Relaxed structures: I41/amd YVO4(100) on I41/amd LuVO4(100)

1 cell of YVO4(100) on 1 of LuVO4(100), with [001] along [001]; the film is strained by −1.4% and −2.2% in the plane and +1.2% along its normal. The learned potential PET-MAD placed the film on the substrate, for up to three pairs of terminations. DFT then relaxed up to 6 Å on each side of the interface, with the rest of the substrate held and the rest of the film rigid, and the same atoms of each slab alone.

The interface (12 Lu, 96 O, 24 V and 12 Y atoms), relaxed in r2SCAN+rVV10:
144
Lattice="6.1948 0 0 0 6.9453 0 0 0 56" pbc="T T F"
O 5.841 0.002 7.271
O 5.006 3.467 7.272
O 3.526 1.289 8.404
O 1.124 2.176 8.4
V 6.175 3.471 8.447
O 1.127 4.762 8.399
O 3.53 5.65 8.4
V 4.675 6.943 8.448
Lu 3.127 3.471 8.607
Lu 1.526 6.943 8.606
O 5.135 3.471 9.833
O 5.713 6.94 9.835
O 2.656 3.472 10.728
O 1.995 6.941 10.73
V 3.088 -0.001 12.041
Lu 6.176 0.002 12.01
O 4.177 1.303 12.039
O 0.476 2.168 12.038
V 1.562 3.473 12.039
Lu 4.672 3.473 12.007
O 0.471 4.775 12.039
O 4.173 5.638 12.043
O 2.002 0 13.348
O 2.644 3.473 13.348
O 5.741 0 14.201
O 5.1 3.473 14.201
Lu 1.549 0 15.51
V 4.646 0 15.51
O 3.551 1.31 15.51
O 1.095 2.163 15.51
V 0 3.473 15.51
Lu 3.097 3.473 15.51
O 1.095 4.782 15.51
O 3.551 5.636 15.51
O 5.741 0 16.82
O 5.1 3.473 16.82
O 2.002 0 17.673
O 2.644 3.473 17.673
Lu 0 0 18.983
V 3.097 0 18.983
O 4.192 1.31 18.983
O 0.454 2.163 18.983
V 1.549 3.473 18.983
Lu 4.646 3.473 18.983
O 0.454 4.782 18.983
O 4.192 5.636 18.983
O 2.002 0 20.293
O 2.644 3.473 20.293
O 5.741 0 21.146
O 5.1 3.473 21.146
Lu 1.546 0.002 22.455
V 4.645 0.002 22.452
O 3.55 1.307 22.451
O 1.095 2.17 22.454
V -0.001 3.475 22.453
Lu 3.099 3.475 22.455
O 1.094 4.779 22.452
O 3.55 5.643 22.453
O 5.74 0.004 23.758
O 5.099 3.477 23.758
O 2.001 0.007 24.613
O 2.642 3.48 24.613
V 3.099 0.009 25.916
Lu 6.193 0.009 25.93
O 4.195 1.314 25.924
O 0.447 2.176 25.926
V 1.544 3.481 25.915
Lu 4.644 3.481 25.93
O 0.447 4.787 25.924
O 4.195 5.649 25.926
O 1.999 0.01 27.211
O 2.642 3.483 27.212
O 5.732 0.013 28.11
O 5.104 3.486 28.11
V 4.672 0.015 29.44
O 3.573 1.309 29.448
V 6.163 3.487 29.44
O 1.067 4.782 29.449
Y 1.57 0.015 29.457
O 1.067 2.193 29.45
Y 3.07 3.487 29.458
O 3.573 5.666 29.451
O 5.731 0.016 30.765
O 5.104 3.488 30.765
O 2.006 0.019 31.713
O 2.633 3.49 31.714
V 3.066 0.018 33.038
Y 6.166 0.018 33.033
O 4.166 1.313 33.038
O 0.473 2.196 33.038
V 1.573 3.491 33.038
Y 4.668 3.491 33.033
O 0.472 4.785 33.035
O 4.167 5.669 33.035
O 2 0.015 34.355
O 2.639 3.494 34.356
O 5.737 0.019 35.296
O 5.097 3.491 35.296
Y 1.564 0.018 36.623
V 4.672 0.02 36.623
O 3.55 1.295 36.622
O 1.085 2.213 36.619
Y 3.075 3.49 36.623
V 6.163 3.49 36.623
O 1.084 4.769 36.627
O 3.558 5.685 36.624
O 5.097 3.487 37.95
O 5.737 0.021 37.95
O 2 0.018 38.891
O 2.639 3.492 38.89
V 3.065 0.018 40.217
Y 6.172 0.018 40.217
O 4.181 1.296 40.221
O 0.461 2.212 40.218
V 1.574 3.492 40.217
Y 4.662 3.49 40.217
O 0.453 4.767 40.216
O 4.182 5.685 40.213
O 2 0.015 41.544
O 2.639 3.494 41.544
O 5.737 0.019 42.484
O 5.097 3.491 42.485
Y 1.582 0.018 43.827
V 4.672 0.019 43.797
O 3.573 1.31 43.789
O 1.066 2.198 43.785
Y 3.06 3.49 43.824
V 6.164 3.491 43.796
O 1.067 4.785 43.791
O 3.578 5.67 43.791
O 5.742 0.02 45.123
O 5.095 3.486 45.122
O 2.04 0.019 46.077
O 2.604 3.485 46.074
Y 0.004 0.014 47.316
Y 4.638 3.488 47.318
V 3.055 0.017 47.473
O 4.207 1.299 47.535
O 0.44 2.205 47.53
V 1.589 3.488 47.471
O 0.437 4.77 47.527
O 4.206 5.678 47.528
O 1.91 0.012 48.664
O 2.732 3.492 48.664

The strained slab of I41/amd YVO4(100) alone (48 O, 12 V and 12 Y atoms), relaxed in r2SCAN+rVV10:
72
Lattice="6.1948 0 0 0 6.9453 0 0 0 33.6" pbc="T T F"
O 5.823 0.028 6.553
O 5.006 3.499 6.553
O 3.534 1.314 7.702
O 1.1 2.213 7.701
O 1.1 4.786 7.699
O 3.535 5.686 7.701
V 4.684 0.027 7.752
V 6.145 3.5 7.751
Y 1.539 0.027 7.9
Y 3.095 3.5 7.9
O 5.694 0.027 9.149
O 5.135 3.5 9.148
O 1.992 0.027 10.097
O 2.642 3.5 10.097
V 3.062 0.027 11.422
Y 6.152 0.028 11.396
O 4.156 1.324 11.43
O 0.478 2.204 11.429
V 1.572 3.501 11.422
Y 4.676 3.5 11.396
O 0.476 4.797 11.427
O 4.157 5.677 11.428
O 1.997 0.025 12.736
O 2.636 3.504 12.736
O 5.734 0.029 13.676
O 5.094 3.501 13.676
Y 1.561 0.028 15.003
V 4.668 0.03 15.003
O 3.547 1.305 15.002
O 1.082 2.223 14.999
Y 3.071 3.501 15.003
V 6.159 3.5 15.003
O 1.081 4.779 15.007
O 3.555 5.695 15.004
O 5.733 0.031 16.33
O 5.094 3.497 16.33
O 1.997 0.028 17.271
O 2.636 3.502 17.27
V 3.062 0.028 18.597
Y 6.169 0.028 18.597
O 4.178 1.306 18.601
O 0.458 2.223 18.598
V 1.571 3.502 18.597
Y 4.659 3.5 18.597
O 0.45 4.777 18.596
O 4.179 5.695 18.593
O 1.997 0.025 19.924
O 2.636 3.504 19.924
O 5.734 0.029 20.864
O 5.094 3.501 20.865
Y 1.579 0.028 22.207
V 4.669 0.029 22.177
O 3.57 1.32 22.169
O 1.063 2.208 22.165
Y 3.057 3.5 22.204
V 6.161 3.501 22.176
O 1.063 4.795 22.171
O 3.574 5.68 22.171
O 5.739 0.03 23.503
O 5.092 3.496 23.502
O 2.037 0.029 24.457
O 2.6 3.495 24.454
Y 0.001 0.025 25.697
Y 4.635 3.498 25.698
V 3.052 0.026 25.853
O 4.204 1.309 25.915
O 0.436 2.215 25.91
V 1.585 3.498 25.851
O 0.434 4.78 25.907
O 4.203 5.688 25.908
O 1.907 0.022 27.044
O 2.729 3.502 27.044
